Relaxed surfaces of Ba2TiO4 (Fmm2)

Miller indices refer to the conventional cell with roughly a = 13.2 Å, b = 5.7 Å, c = 5.7 Å. A slab's termination, or an adsorbate's site, needn't be the most stable one. Unless it was free, the lattice is the bulk crystal's, which may come from another functional.

A (100) slab (4 Ba, 8 O and 2 Ti atoms), relaxed in PBEsol:
14
Lattice="3.9842 0 0 -0.0025 3.9842 0 0 0 26.3351" pbc="T T F"
O 0.035 3.947 7.929
Ba 1.994 1.989 7.976
Ti 3.969 0.015 9.852
O 0.023 1.958 9.857
O 2.024 3.961 9.857
Ba 1.996 1.987 11.787
O 0.029 3.952 11.842
O 2.023 1.96 14.494
Ba 0.003 3.979 14.548
O 0.033 1.968 16.478
Ti 1.976 2.007 16.483
O 2.013 3.95 16.478
O 2.028 1.955 18.406
Ba 0 3.981 18.359
